Relaxed surfaces of SiBe5B2C (I-4m2)

Miller indices refer to the conventional cell with roughly a = 3.2 Å, c = 13.7 Å. A slab's termination, or an adsorbate's site, needn't be the most stable one. Unless it was free, the lattice is the bulk crystal's, which may come from another functional.

A (103) slab (8 B, 20 Be, 4 C and 4 Si atoms), relaxed in r2SCAN with the first 18 atoms held:
36
Lattice="3.2285 0 0 -1.6142 8.4084 0 0 0 23.031" pbc="T T F"
Be 0 1.87 9.499
Si 1.614 4.69 9.511
Be 0 7.51 9.523
C 0 0.021 10.171
B 1.614 2.802 10.156
B 0 5.648 10.186
Be 1.614 0.87 10.769
Be 0 3.76 10.831
Be 1.614 6.65 10.893
Be 0 0.01 12.139
Si 1.614 2.83 12.151
Be 0 5.65 12.163
B 1.614 0.942 12.795
B 0 3.788 12.826
C 1.614 6.57 12.81
Be 0 7.419 13.409
Be 0 1.901 13.47
Be 1.614 4.791 13.532
Si 1.614 6.56 6.762
Be 1.614 0.989 7.105
Be 0 3.602 7.098
B 0 7.496 7.435
B 1.614 4.632 7.458
C 0 1.839 7.595
Be 1.614 2.74 8.143
Be 0 5.614 8.122
Be 0 0.056 8.217
Be 0 3.796 14.799
Be 1.614 6.579 14.814
Si 1.614 0.939 14.9
C 1.614 4.731 15.377
B 0 1.94 15.544
B 0 7.469 15.478
Be 0 5.603 15.844
Be 1.614 3.021 15.96
Be 1.614 8.317 16.083

A (116) slab (14 B, 35 Be, 7 C and 7 Si atoms), relaxed in r2SCAN:
63
Lattice="4.5658 0 0 0 9.7033 0 0 0 23.5742" pbc="T T F"
Si 2.224 1.68 6.764
B 1.123 9.669 6.823
Be 0.004 1.755 6.853
B 1.143 3.297 6.939
Be 0.165 7.905 6.946
Be 2.127 7.951 7.032
Be 0.154 4.919 7.111
Be 2.164 4.914 7.14
C 1.163 6.424 7.153
Be 2.271 0.064 8.492
Si 4.558 0.063 8.457
B 3.41 1.676 8.516
C 3.439 4.865 8.543
B 3.432 8.09 8.471
Be 2.28 3.283 8.591
Be 4.54 3.259 8.554
Be 0.009 6.45 8.581
Be 2.322 6.398 8.556
Be 0.014 4.787 10.103
Be 0.008 8.139 10.143
Si 2.28 8.138 10.142
B 1.136 0.069 10.159
Be 0.004 1.728 10.225
Be 2.269 1.684 10.17
C 1.142 3.259 10.182
Be 2.269 4.831 10.17
B 1.15 6.479 10.177
Be 2.275 3.19 11.728
Be 0.002 0.081 11.791
Be 2.275 0.14 11.846
C 3.427 1.665 11.787
Be 0.002 3.248 11.783
B 3.427 4.869 11.788
Si 0.003 6.516 11.787
Be 2.279 6.516 11.787
B 3.427 8.164 11.786
Be 0.004 1.601 13.349
C 1.142 0.07 13.392
Be 2.269 1.646 13.404
B 1.136 3.261 13.415
Be 0.008 4.894 13.431
Si 2.28 4.894 13.432
B 1.15 6.554 13.397
Be 2.269 8.201 13.404
Be 0.014 8.245 13.471
Be 2.28 0.046 14.983
Be 4.54 0.071 15.02
Be 0.009 6.583 14.993
Be 2.322 6.635 15.019
C 3.439 8.168 15.032
B 3.41 1.653 15.058
Be 2.271 3.265 15.082
Si 4.558 3.266 15.117
B 3.432 4.943 15.103
C 1.163 6.609 16.422
Be 2.164 8.119 16.435
Be 2.127 5.082 16.542
Be 0.154 8.114 16.463
B 1.143 0.032 16.635
Be 0.165 5.128 16.628
Be 0.004 1.575 16.721
Si 2.224 1.65 16.81
B 1.123 3.364 16.751

A (102) slab (14 B, 35 Be, 7 C and 7 Si atoms), relaxed in r2SCAN with the first 27 atoms held:
63
Lattice="3.2285 0 0 0 15.1886 0 0 0 24.426" pbc="T T F"
Si 1.614 4.163 10.26
C 1.614 7.96 10.26
Be 1.614 11.757 10.26
Be 0 1.384 10.739
Be 0 8.9 10.702
B 0 5.224 10.759
B 1.614 2.416 11.223
Be 1.614 13.85 11.243
Be 1.614 6.334 11.28
Be 0 3.477 11.722
Si 0 11.071 11.722
C 0 14.868 11.722
Be 1.614 0.62 12.163
Be 1.614 8.292 12.2
B 1.614 12.132 12.22
Be 0 5.57 12.704
B 0 9.324 12.684
Be 0 13.242 12.741
Si 1.614 2.791 13.183
C 1.614 6.588 13.183
Be 1.614 10.385 13.183
Be 0 7.528 13.624
Be 0 0.011 13.661
B 0 3.851 13.681
B 1.614 1.043 14.145
Be 1.614 4.961 14.202
Be 1.614 12.478 14.166
Be 0 8.418 7.095
Si 1.614 5.513 7.272
C 1.614 9.265 7.504
B 0 6.537 7.749
Be 0 10.248 7.821
Be 0 2.65 8.076
B 1.614 3.726 8.243
Be 1.614 7.651 8.335
Be 1.614 0.089 8.544
Si 0 12.454 8.644
Be 0 4.804 8.741
C 0 1.018 8.876
B 1.614 13.483 9.216
Be 1.614 1.994 9.255
Be 1.614 9.624 9.29
Be 0 6.945 9.82
B 0 10.714 9.771
Be 0 14.557 9.793
C 0 13.471 14.621
Be 0 2.092 14.68
Si 0 9.652 14.747
Be 1.614 14.462 15.091
Be 1.614 6.935 15.152
B 1.614 10.757 15.192
Be 0 11.826 15.424
Be 0 4.212 15.621
B 0 7.926 15.656
C 1.614 5.236 16.026
Be 1.614 8.857 16.1
Si 1.614 1.449 16.242
Be 0 6.164 16.342
Be 0 14.05 16.453
B 0 2.54 16.688
Be 1.614 3.67 16.91
B 1.614 14.844 17.033
Be 0 0.574 17.558

A (101) slab (8 B, 20 Be, 4 C and 4 Si atoms), relaxed in r2SCAN with the first 14 atoms held:
36
Lattice="3.2285 0 0 -1.6142 7.0609 0 0 0 25.7973" pbc="T T F"
Be 0 5.954 10.532
Be 1.614 1.144 11.06
C 0 2.239 11.317
Be 1.614 3.25 11.555
Si 1.614 5.585 12.103
B 0 6.726 12.371
Be 0 0.859 12.651
Be 0 2.965 13.146
B 1.614 4.075 13.407
Be 0 5.216 13.675
Be 1.614 0.406 14.203
C 0 1.501 14.46
Be 1.614 2.512 14.698
Si 1.614 4.847 15.246
Be 0 4.308 7.112
B 1.614 5.383 7.102
Be 0 6.386 7.189
Be 1.614 1.961 8.113
C 0 2.926 8.313
Be 1.614 3.969 8.462
Si 1.614 6.287 8.837
B 1.614 0.38 9.154
Be 0 1.562 9.518
Be 0 3.682 10.05
B 1.614 4.824 10.297
B 0 5.987 15.507
Be 0 0.14 15.748
Be 0 2.239 16.287
B 1.614 3.359 16.592
Be 0 4.484 16.856
Be 0 6.834 17.294
C 0 0.798 17.505
Be 1.614 1.807 17.753
Si 1.614 4.165 18.563
B 0 5.325 18.644
Be 1.614 6.462 18.672
